Relaxed structures: Pm-3m FeCo(110) on Pnma YScO3(001)

4 cells of FeCo(110) on 1 of YScO3(001), with [001] along [100]; the film is strained by +1.0% and −1.4% in the plane and +0.2% along its normal. The learned potential PET-MAD placed the film on the substrate, for up to three pairs of terminations. DFT then relaxed up to 6 Å on each side of the interface, with the rest of the substrate held and the rest of the film rigid, and the same atoms of each slab alone.

The strained slab of Pm-3m FeCo(110) alone (24 Co and 24 Fe atoms), relaxed in r2SCAN+rVV10:
48
Lattice="5.7148 0 0 0 7.8883 0 0 0 23.04" pbc="T T F"
Fe 0.918 0.001 6.524
Fe 3.775 0.001 6.524
Fe 0.918 3.945 6.524
Fe 3.775 3.945 6.524
Co 2.347 1.973 6.627
Co 5.204 1.973 6.627
Co 2.347 5.918 6.627
Co 5.204 5.918 6.627
Co 2.347 0.001 8.54
Co 5.204 0.001 8.54
Fe 0.918 1.973 8.516
Fe 3.775 1.973 8.516
Co 2.347 3.945 8.54
Co 5.204 3.945 8.54
Fe 0.918 5.917 8.516
Fe 3.775 5.917 8.516
Fe 0.918 0 10.532
Fe 3.775 0 10.532
Co 2.347 1.972 10.535
Co 5.204 1.972 10.535
Fe 0.918 3.945 10.532
Fe 3.775 3.945 10.532
Co 2.347 5.917 10.535
Co 5.204 5.917 10.535
Co 2.347 0 12.522
Co 5.204 0 12.522
Fe 0.918 1.972 12.522
Fe 3.775 1.972 12.522
Co 2.347 3.944 12.522
Co 5.204 3.944 12.522
Fe 0.918 5.916 12.522
Fe 3.775 5.916 12.522
Fe 0.918 0 14.525
Fe 3.775 0 14.525
Co 2.347 1.972 14.525
Co 5.204 1.972 14.525
Fe 0.918 3.944 14.525
Fe 3.775 3.944 14.525
Co 2.347 5.916 14.525
Co 5.204 5.916 14.525
Co 2.347 0 16.528
Co 5.204 0 16.528
Fe 0.918 1.972 16.528
Fe 3.775 1.972 16.528
Co 2.347 3.944 16.528
Co 5.204 3.944 16.528
Fe 0.918 5.916 16.528
Fe 3.775 5.916 16.528
